Relaxed structures: I4/mmm Ca4P2O(101) on Fd-3m Si(111)

3 cells of Ca4P2O(101) on 8 of Si(111), with [13-1] along [2-31]; the film is strained by −1.1% and −1.9% in the plane and +0.8% along its normal. The learned potential PET-MAD placed the film on the substrate, for up to three pairs of terminations. DFT then relaxed up to 6 Å on each side of the interface, with the rest of the substrate held and the rest of the film rigid, and the same atoms of each slab alone.

The interface (60 Ca, 8 H, 15 O, 30 P and 128 Si atoms), relaxed in r2SCAN+rVV10:
241
Lattice="-1.9202 9.9774 0 -9.6007 -3.3258 0 0 0 60.48" pbc="T T F"
H -9.589 -3.32 6.96
H -7.669 0.006 6.96
H -3.829 0.006 6.96
H -9.589 3.332 6.96
H -5.749 3.332 6.96
H -1.909 3.332 6.96
H -7.669 6.657 6.96
H -3.829 6.657 6.96
Si -9.592 -3.322 8.454
Si -7.672 0.004 8.454
Si -3.832 0.004 8.454
Si -9.592 3.33 8.454
Si -5.752 3.33 8.454
Si -1.911 3.33 8.454
Si -7.672 6.655 8.454
Si -3.832 6.655 8.454
Si -7.673 -2.215 9.21
Si -9.593 1.111 9.21
Si -5.753 1.111 9.21
Si -1.912 1.111 9.21
Si -7.673 4.437 9.21
Si -3.833 4.437 9.21
Si -5.753 7.763 9.21
Si -1.912 7.763 9.21
Si -7.671 -2.214 11.559
Si -9.591 1.112 11.559
Si -5.751 1.112 11.559
Si -1.911 1.112 11.559
Si -7.671 4.438 11.559
Si -3.831 4.438 11.559
Si -5.751 7.764 11.559
Si -1.911 7.764 11.559
Si -9.591 -1.106 12.338
Si -5.751 -1.106 12.338
Si -7.671 2.22 12.338
Si -3.831 2.22 12.338
Si -9.591 5.546 12.338
Si -5.751 5.546 12.338
Si -1.91 5.546 12.338
Si -3.831 8.872 12.338
Si -9.601 -1.109 14.685
Si -5.76 -1.109 14.685
Si -7.681 2.217 14.685
Si -3.84 2.217 14.685
Si -9.601 5.543 14.685
Si -5.76 5.543 14.685
Si -1.92 5.543 14.685
Si -3.84 8.869 14.685
Si -7.681 0 15.469
Si -3.84 0 15.469
Si 0 0 15.469
Si -9.601 3.326 15.469
Si -5.76 3.326 15.469
Si -1.92 3.326 15.469
Si -7.681 6.652 15.469
Si -3.84 6.652 15.469
Si -7.681 0 17.821
Si -3.84 0 17.821
Si 0 0 17.821
Si -9.601 3.326 17.821
Si -5.76 3.326 17.821
Si -1.92 3.326 17.821
Si -7.681 6.652 17.821
Si -3.84 6.652 17.821
Si -7.681 -2.217 18.604
Si -9.601 1.109 18.604
Si -5.76 1.109 18.604
Si -1.92 1.109 18.604
Si -7.681 4.434 18.604
Si -3.84 4.434 18.604
Si -5.76 7.76 18.604
Si -1.92 7.76 18.604
Si -7.681 -2.217 20.956
Si -9.601 1.109 20.956
Si -5.76 1.109 20.956
Si -1.92 1.109 20.956
Si -7.681 4.434 20.956
Si -3.84 4.434 20.956
Si -5.76 7.76 20.956
Si -1.92 7.76 20.956
Si -9.601 -1.109 21.74
Si -5.76 -1.109 21.74
Si -7.681 2.217 21.74
Si -3.84 2.217 21.74
Si -9.601 5.543 21.74
Si -5.76 5.543 21.74
Si -1.92 5.543 21.74
Si -3.84 8.869 21.74
Si -9.601 -1.109 24.092
Si -5.76 -1.109 24.092
Si -7.681 2.217 24.092
Si -3.84 2.217 24.092
Si -9.601 5.543 24.092
Si -5.76 5.543 24.092
Si -1.92 5.543 24.092
Si -3.84 8.869 24.092
Si -7.681 0 24.876
Si -3.84 0 24.876
Si 0 0 24.876
Si -9.601 3.326 24.876
Si -5.76 3.326 24.876
Si -1.92 3.326 24.876
Si -7.681 6.652 24.876
Si -3.84 6.652 24.876
Si -9.591 -3.306 27.222
Si -7.683 0.013 27.221
Si -3.861 -0.046 27.246
Si -9.586 3.317 27.239
Si -1.937 3.311 27.203
Si -5.766 3.362 27.23
Si -7.717 6.663 27.241
Si -3.811 6.678 27.26
Si -9.618 1.081 27.98
Si -5.769 1.14 27.973
Si -1.944 1.088 27.953
Si -3.827 4.444 27.98
Si -7.691 4.455 28.04
Si -1.859 7.805 28.038
Si -7.707 -2.173 28.051
Si -5.781 7.701 28.064
Si -9.695 1.031 30.335
Si -1.999 1.009 30.282
Si -5.672 1.118 30.328
Si -3.737 4.421 30.308
Si -7.665 -2.049 30.42
Si -7.665 4.43 30.423
Si -1.771 7.864 30.403
Si -5.798 7.654 30.45
Si -7.748 2.133 30.874
Si -3.821 8.75 31.01
Si -1.875 5.629 31.096
Si -9.78 -1.174 31.239
Si -3.787 2.229 31.234
Si -5.715 -1.026 31.284
Si -5.661 5.335 31.273
Si -9.399 5.803 31.324
Ca -2.63 0.214 33.336
Ca -6.108 2.145 33.269
Ca -10.484 3.93 33.361
P -0.72 2.152 33.452
Ca -2.605 4.286 33.524
P -5.41 4.783 33.469
P -9.045 6.354 33.563
Ca -7.648 -0.654 33.743
Ca -6.177 7.419 33.728
P -8.678 2.24 34.786
P -3.187 7.944 34.87
P -4.997 0.091 34.953
Ca -9.317 -3.128 35.533
Ca -7.554 4.709 35.53
O -2.609 4.241 35.948
Ca -10.082 0.134 35.991
Ca -4.357 5.682 36.008
O -8.185 -1.062 36.121
Ca -3.758 2.27 36.055
O -6.325 6.734 36.124
Ca -6.24 -2.066 36.294
Ca -7.066 1.105 36.963
Ca -10.83 3.361 36.959
Ca -5.007 8.791 36.976
P -1.772 1.225 37.834
P -5.645 3.453 37.84
P -9.462 5.667 37.822
Ca -8.492 -1.523 38.341
Ca -2.732 4.02 38.341
Ca -6.572 6.237 38.341
P -5.609 -0.951 38.912
P -9.45 1.266 38.912
P -3.689 6.809 38.912
Ca -4.266 1.376 39.757
Ca -8.106 3.594 39.757
Ca -2.346 9.137 39.757
O -8.805 -2.064 40.507
Ca -1.127 2.366 40.505
O -3.044 3.479 40.507
Ca -4.967 4.583 40.505
O -6.885 5.696 40.507
Ca -8.808 6.801 40.505
Ca -7.588 0.032 41.255
Ca -1.827 5.575 41.255
Ca -5.667 7.793 41.255
P -2.4 0.141 42.101
P -6.241 2.358 42.101
P -10.081 4.575 42.101
Ca -9.121 -2.613 42.67
Ca -3.361 2.93 42.67
Ca -7.201 5.147 42.67
P -6.239 -2.04 43.24
P -10.079 0.177 43.24
P -4.318 5.72 43.24
Ca -4.895 0.287 44.086
Ca -8.735 2.504 44.086
Ca -2.975 8.047 44.086
O -9.434 -3.154 44.836
Ca -1.756 1.276 44.834
O -3.673 2.389 44.836
Ca -5.596 3.494 44.834
O -7.514 4.607 44.836
Ca -9.437 5.711 44.834
Ca -8.217 -1.057 45.584
Ca -2.456 4.486 45.584
Ca -6.297 6.703 45.584
P -3.03 -0.949 46.429
P -6.87 1.268 46.429
P -10.71 3.485 46.429
Ca -3.99 1.84 46.998
Ca -7.83 4.058 46.998
Ca -2.07 9.601 46.998
P -1.107 2.413 47.569
P -4.948 4.63 47.569
P -8.788 6.847 47.569
Ca -5.524 -0.803 48.414
Ca -9.364 1.414 48.414
Ca -3.604 6.957 48.414
Ca -2.4 0.167 49.149
O -4.322 1.271 49.148
Ca -6.24 2.384 49.149
O -8.163 3.488 49.148
Ca -10.08 4.601 49.149
O -2.402 9.031 49.148
Ca -8.857 -2.148 49.823
Ca -3.096 3.395 49.823
Ca -6.936 5.612 49.823
P -7.5 0.208 50.72
P -1.74 5.751 50.72
P -5.58 7.968 50.72
Ca -4.533 0.905 51.404
Ca -8.373 3.122 51.404
Ca -2.613 8.665 51.404
P -1.717 1.349 51.761
P -5.557 3.566 51.761
P -9.397 5.784 51.761
Ca -6.1 -1.801 52.289
Ca -9.94 0.416 52.289
Ca -4.18 5.959 52.289
O -5.123 -0.109 53.416
O -8.963 2.108 53.416
O -3.203 7.651 53.416
Ca -2.903 -0.703 53.524
Ca -6.743 1.514 53.524
Ca -10.584 3.732 53.524

The strained slab of I4/mmm Ca4P2O(101) alone (60 Ca, 15 O and 30 P atoms), relaxed in r2SCAN+rVV10:
105
Lattice="-1.9202 9.9774 0 -9.6007 -3.3258 0 0 0 33.6" pbc="T T F"
Ca -2.531 0.018 6.631
Ca -6.371 2.236 6.631
Ca -10.212 4.453 6.631
P -1.261 2.216 7.234
P -5.102 4.433 7.233
P -8.942 6.651 7.233
Ca -8.062 -0.695 7.28
Ca -2.302 4.848 7.28
Ca -6.142 7.065 7.28
P -5.054 0.082 7.958
P -8.895 2.299 7.957
P -3.134 7.843 7.958
Ca -9.45 -3.099 9.061
Ca -3.69 2.444 9.061
Ca -7.531 4.662 9.061
Ca -6.289 -2.059 9.625
O -8.193 -0.922 9.602
Ca -10.129 0.159 9.625
O -2.433 4.621 9.602
Ca -4.369 5.701 9.625
O -6.273 6.837 9.601
Ca -7.023 1.106 10.367
Ca -10.865 3.324 10.366
Ca -5.103 8.866 10.366
P -1.82 1.247 11.277
P -5.66 3.464 11.277
P -9.5 5.681 11.277
Ca -8.514 -1.484 11.79
Ca -2.754 4.059 11.79
Ca -6.594 6.276 11.79
P -5.631 -0.911 12.361
P -9.471 1.306 12.361
P -3.711 6.849 12.361
Ca -4.287 1.416 13.206
Ca -8.128 3.633 13.206
Ca -2.367 9.176 13.206
O -8.826 -2.024 13.956
Ca -1.149 2.406 13.954
O -3.066 3.519 13.956
Ca -4.989 4.623 13.954
O -6.906 5.736 13.956
Ca -8.829 6.84 13.954
Ca -7.609 0.072 14.704
Ca -1.849 5.615 14.704
Ca -5.689 7.832 14.704
P -2.422 0.18 15.55
P -6.262 2.397 15.55
P -10.103 4.615 15.55
Ca -9.143 -2.573 16.119
Ca -3.383 2.97 16.119
Ca -7.223 5.187 16.119
P -6.26 -2.001 16.689
P -10.101 0.216 16.689
P -4.34 5.759 16.689
Ca -4.917 0.326 17.535
Ca -8.757 2.544 17.535
Ca -2.996 8.087 17.535
O -9.456 -3.114 18.285
Ca -1.778 1.316 18.283
O -3.695 2.429 18.285
Ca -5.618 3.533 18.283
O -7.535 4.646 18.285
Ca -9.458 5.75 18.283
Ca -8.239 -1.018 19.033
Ca -2.478 4.525 19.033
Ca -6.318 6.743 19.033
P -3.051 -0.909 19.878
P -6.892 1.308 19.878
P -10.732 3.525 19.878
Ca -4.012 1.88 20.447
Ca -7.852 4.097 20.447
Ca -2.092 9.64 20.447
P -1.129 2.452 21.018
P -4.969 4.67 21.018
P -8.81 6.887 21.018
Ca -5.546 -0.763 21.863
Ca -9.386 1.454 21.863
Ca -3.626 6.997 21.863
Ca -2.421 0.206 22.598
O -4.344 1.31 22.597
Ca -6.262 2.424 22.598
O -8.184 3.527 22.597
Ca -10.102 4.641 22.598
O -2.424 9.07 22.597
Ca -8.878 -2.109 23.272
Ca -3.118 3.434 23.272
Ca -6.958 5.651 23.272
P -7.522 0.247 24.169
P -1.761 5.79 24.169
P -5.602 8.007 24.169
Ca -4.554 0.945 24.853
Ca -8.395 3.162 24.853
Ca -2.634 8.705 24.853
P -1.738 1.389 25.21
P -5.579 3.606 25.21
P -9.419 5.823 25.21
Ca -6.122 -1.761 25.738
Ca -9.962 0.456 25.738
Ca -4.202 5.999 25.738
O -5.145 -0.07 26.865
O -8.985 2.148 26.865
O -3.224 7.691 26.865
Ca -2.925 -0.663 26.973
Ca -6.765 1.554 26.973
Ca -10.605 3.771 26.973

The interface (60 Ca, 8 H, 15 O, 30 P and 128 Si atoms), relaxed in r2SCAN+rVV10:
241
Lattice="-1.9202 9.9774 0 -9.6007 -3.3258 0 0 0 60.48" pbc="T T F"
H -9.589 -3.32 6.923
H -7.669 0.006 6.923
H -3.829 0.006 6.923
H -9.589 3.332 6.923
H -5.749 3.332 6.923
H -1.909 3.332 6.923
H -7.669 6.657 6.923
H -3.829 6.657 6.923
Si -9.592 -3.322 8.417
Si -7.672 0.004 8.417
Si -3.832 0.004 8.417
Si -9.592 3.33 8.417
Si -5.752 3.33 8.417
Si -1.911 3.33 8.417
Si -7.672 6.655 8.417
Si -3.832 6.655 8.417
Si -7.673 -2.215 9.173
Si -9.593 1.111 9.173
Si -5.753 1.111 9.173
Si -1.912 1.111 9.173
Si -7.673 4.437 9.173
Si -3.833 4.437 9.173
Si -5.753 7.763 9.173
Si -1.912 7.763 9.173
Si -7.671 -2.214 11.522
Si -9.591 1.112 11.522
Si -5.751 1.112 11.522
Si -1.911 1.112 11.522
Si -7.671 4.438 11.522
Si -3.831 4.438 11.522
Si -5.751 7.764 11.522
Si -1.911 7.764 11.522
Si -9.591 -1.106 12.301
Si -5.751 -1.106 12.301
Si -7.671 2.22 12.301
Si -3.831 2.22 12.301
Si -9.591 5.546 12.301
Si -5.751 5.546 12.301
Si -1.91 5.546 12.301
Si -3.831 8.872 12.301
Si -9.601 -1.109 14.648
Si -5.76 -1.109 14.648
Si -7.681 2.217 14.648
Si -3.84 2.217 14.648
Si -9.601 5.543 14.648
Si -5.76 5.543 14.648
Si -1.92 5.543 14.648
Si -3.84 8.869 14.648
Si -7.681 0 15.432
Si -3.84 0 15.432
Si 0 0 15.432
Si -9.601 3.326 15.432
Si -5.76 3.326 15.432
Si -1.92 3.326 15.432
Si -7.681 6.652 15.432
Si -3.84 6.652 15.432
Si -7.681 0 17.784
Si -3.84 0 17.784
Si 0 0 17.784
Si -9.601 3.326 17.784
Si -5.76 3.326 17.784
Si -1.92 3.326 17.784
Si -7.681 6.652 17.784
Si -3.84 6.652 17.784
Si -7.681 -2.217 18.568
Si -9.601 1.109 18.568
Si -5.76 1.109 18.568
Si -1.92 1.109 18.568
Si -7.681 4.434 18.568
Si -3.84 4.434 18.568
Si -5.76 7.76 18.568
Si -1.92 7.76 18.568
Si -7.681 -2.217 20.919
Si -9.601 1.109 20.919
Si -5.76 1.109 20.919
Si -1.92 1.109 20.919
Si -7.681 4.434 20.919
Si -3.84 4.434 20.919
Si -5.76 7.76 20.919
Si -1.92 7.76 20.919
Si -9.601 -1.109 21.703
Si -5.76 -1.109 21.703
Si -7.681 2.217 21.703
Si -3.84 2.217 21.703
Si -9.601 5.543 21.703
Si -5.76 5.543 21.703
Si -1.92 5.543 21.703
Si -3.84 8.869 21.703
Si -9.601 -1.109 24.055
Si -5.76 -1.109 24.055
Si -7.681 2.217 24.055
Si -3.84 2.217 24.055
Si -9.601 5.543 24.055
Si -5.76 5.543 24.055
Si -1.92 5.543 24.055
Si -3.84 8.869 24.055
Si -7.681 0 24.839
Si -3.84 0 24.839
Si 0 0 24.839
Si -9.601 3.326 24.839
Si -5.76 3.326 24.839
Si -1.92 3.326 24.839
Si -7.681 6.652 24.839
Si -3.84 6.652 24.839
Si -7.655 -0.023 27.173
Si -3.842 0.009 27.191
Si -5.756 3.327 27.189
Si -1.906 3.313 27.187
Si -9.578 3.359 27.2
Si -7.666 6.647 27.193
Si -3.856 6.681 27.206
Si -1.925 9.94 27.212
Si -9.566 1.108 27.876
Si -3.82 4.449 27.931
Si -7.682 -2.24 27.955
Si -5.763 1.11 27.962
Si -1.911 1.1 27.994
Si -7.645 4.449 28.02
Si -1.921 7.723 28.038
Si -5.792 7.794 28.021
Si -9.439 1.148 30.215
Si -7.695 -2.324 30.332
Si -5.8 1.231 30.299
Si -3.741 4.367 30.262
Si -2.037 1.006 30.387
Si -7.683 4.466 30.382
Si -1.968 7.72 30.406
Si -5.795 7.883 30.393
Si -9.674 -1.157 30.628
Si -5.642 5.617 31.073
Si -5.935 -0.936 31.173
Si -3.88 2.174 31.245
Si -1.708 5.468 31.16
Si -7.641 2.29 31.293
Si -9.669 5.461 31.252
Si -3.855 8.831 31.343
O -5.519 5.784 32.748
O -6.266 -0.88 32.85
O -1.487 5.238 32.818
Ca -7.632 6.691 32.852
Ca -8.552 0.07 33.123
Ca -3.689 4.512 33.053
Ca -5.285 1.232 34.04
Ca -9.521 3.629 33.99
Ca -3.487 9.205 34.343
P -9.802 -1.777 34.928
Ca -6.852 -1.439 35.336
Ca -1.377 4.243 35.292
P -8.098 5.697 35.295
Ca -5.24 6.29 35.265
P -4.241 3.433 35.378
P -7.968 1.43 35.616
P -4.044 -0.782 35.943
P -2.266 7.038 35.92
Ca -6.677 3.69 36.902
Ca -10.451 6.021 36.921
Ca -2.744 1.585 36.957
Ca -9.149 -0.619 37.492
O -7.216 -1.713 37.566
O -1.465 3.83 37.553
Ca -3.462 4.857 37.61
O -5.33 6.02 37.565
Ca -7.275 7.027 37.634
Ca -4.163 8.032 38.221
Ca -5.991 0.225 38.339
Ca -10.006 2.534 38.327
P -0.869 0.407 39.164
P -4.709 2.624 39.164
P -8.55 4.842 39.164
Ca -7.59 -2.346 39.733
Ca -1.829 3.197 39.733
Ca -5.67 5.414 39.733
P -8.547 0.443 40.304
P -2.787 5.986 40.304
P -6.627 8.204 40.304
Ca -3.364 0.553 41.149
Ca -7.204 2.771 41.149
Ca -11.044 4.988 41.149
Ca -9.825 -1.783 41.897
O -2.142 2.656 41.899
Ca -4.065 3.76 41.897
O -5.982 4.873 41.899
Ca -7.905 5.977 41.897
O -9.823 7.09 41.899
Ca -6.685 -0.79 42.647
Ca -0.925 4.752 42.647
Ca -4.765 6.97 42.647
P -5.338 1.535 43.493
P -9.179 3.752 43.493
P -3.418 9.295 43.493
Ca -2.459 2.107 44.062
Ca -6.299 4.324 44.062
Ca -10.139 6.541 44.062
P -9.177 -0.646 44.632
P -3.416 4.897 44.632
P -7.256 7.114 44.632
Ca -3.993 -0.536 45.478
Ca -7.833 1.681 45.478
Ca -2.072 7.224 45.478
Ca -0.854 0.453 46.226
O -2.771 1.566 46.228
Ca -4.694 2.671 46.226
O -6.612 3.783 46.228
Ca -8.534 4.888 46.226
O -10.452 6.001 46.228
Ca -7.314 -1.88 46.976
Ca -1.554 3.663 46.976
Ca -5.394 5.88 46.976
P -5.968 0.445 47.821
P -9.808 2.662 47.821
P -4.048 8.205 47.821
Ca -3.088 1.017 48.39
Ca -6.928 3.234 48.39
Ca -10.768 5.452 48.39
P -9.774 -1.703 48.893
P -4.014 3.84 48.893
P -7.854 6.057 48.893
Ca -4.573 -1.569 49.823
Ca -8.413 0.648 49.823
Ca -2.653 6.191 49.823
O -3.405 0.459 50.574
Ca -5.308 1.597 50.552
O -7.245 2.677 50.574
Ca -9.149 3.814 50.552
O -11.086 4.894 50.574
Ca -3.388 9.357 50.552
Ca -2.147 2.639 51.114
Ca -5.987 4.857 51.114
Ca -9.827 7.074 51.114
P -6.553 -0.544 52.207
P -10.393 1.673 52.207
P -4.632 7.216 52.207
Ca -3.533 0.237 52.907
P -0.733 0.65 52.948
Ca -7.374 2.454 52.907
P -4.574 2.868 52.948
P -8.414 5.085 52.948
Ca -1.613 7.997 52.907
Ca -9.072 -0.473 53.554
Ca -3.312 5.07 53.554
Ca -7.152 7.287 53.554

The strained slab of I4/mmm Ca4P2O(101) alone (60 Ca, 15 O and 30 P atoms), relaxed in r2SCAN+rVV10:
105
Lattice="-1.9202 9.9774 0 -9.6007 -3.3258 0 0 0 33.6" pbc="T T F"
Ca -8.638 0.216 6.647
Ca -2.879 5.757 6.644
Ca -6.718 7.976 6.646
O -6.429 -0.392 6.723
O -10.27 1.826 6.723
O -4.508 7.369 6.723
Ca -5.455 1.295 7.872
Ca -9.296 3.513 7.872
Ca -3.534 9.056 7.871
P -9.838 -1.862 8.389
P -4.078 3.68 8.389
P -7.918 5.897 8.389
Ca -7.024 -1.424 8.729
Ca -1.265 4.122 8.73
Ca -5.102 6.339 8.731
P -4.061 -0.727 9.424
P -7.902 1.491 9.423
P -2.142 7.034 9.425
Ca -2.699 1.629 10.335
Ca -6.541 3.848 10.333
Ca -10.382 6.064 10.337
O -7.233 -1.784 10.994
Ca -9.161 -0.689 10.983
O -1.472 3.759 10.994
Ca -3.402 4.851 10.985
O -5.312 5.977 10.994
Ca -7.242 7.069 10.984
Ca -6.044 0.276 11.744
Ca -9.885 2.494 11.744
Ca -4.124 8.036 11.744
P -0.834 0.412 12.586
P -4.674 2.629 12.586
P -8.515 4.847 12.586
Ca -7.555 -2.341 13.155
Ca -1.794 3.202 13.155
Ca -5.635 5.419 13.155
P -8.512 0.448 13.726
P -2.752 5.991 13.726
P -6.592 8.209 13.726
Ca -3.328 0.558 14.571
Ca -7.169 2.776 14.571
Ca -11.009 4.993 14.571
Ca -9.79 -1.778 15.319
O -2.107 2.661 15.321
Ca -4.03 3.765 15.319
O -5.947 4.878 15.321
Ca -7.87 5.982 15.319
O -9.788 7.095 15.321
Ca -6.65 -0.786 16.069
Ca -10.491 1.432 16.069
Ca -4.73 6.975 16.069
P -5.303 1.54 16.915
P -9.144 3.757 16.915
P -3.383 9.3 16.915
Ca -2.424 2.112 17.484
Ca -6.264 4.329 17.484
Ca -10.104 6.546 17.484
P -9.142 -0.641 18.054
P -3.381 4.902 18.054
P -7.221 7.119 18.054
Ca -3.958 -0.531 18.9
Ca -7.798 1.686 18.9
Ca -2.037 7.229 18.9
Ca -0.819 0.458 19.648
O -2.736 1.571 19.65
Ca -4.659 2.675 19.648
O -6.576 3.788 19.65
Ca -8.499 4.893 19.648
O -10.417 6.006 19.65
Ca -7.279 -1.875 20.398
Ca -1.519 3.668 20.398
Ca -5.359 5.885 20.398
P -5.933 0.45 21.243
P -9.773 2.667 21.243
P -4.012 8.21 21.243
Ca -3.053 1.022 21.812
Ca -6.893 3.239 21.812
Ca -10.733 5.457 21.812
P -9.739 -1.698 22.315
P -3.979 3.845 22.315
P -7.819 6.062 22.315
Ca -4.538 -1.564 23.245
Ca -8.379 0.653 23.245
Ca -2.618 6.196 23.245
O -3.37 0.464 23.996
Ca -5.273 1.602 23.974
O -7.21 2.682 23.996
Ca -9.114 3.82 23.974
O -11.051 4.899 23.996
Ca -3.353 9.363 23.974
Ca -2.112 2.644 24.536
Ca -5.952 4.862 24.536
Ca -9.792 7.079 24.536
P -6.518 -0.539 25.629
P -10.358 1.678 25.629
P -4.597 7.221 25.629
Ca -3.498 0.242 26.329
Ca -7.339 2.459 26.329
Ca -1.578 8.002 26.329
P -0.698 0.655 26.37
P -4.539 2.873 26.37
P -8.379 5.09 26.37
Ca -9.037 -0.468 26.975
Ca -3.277 5.075 26.975
Ca -7.117 7.292 26.975
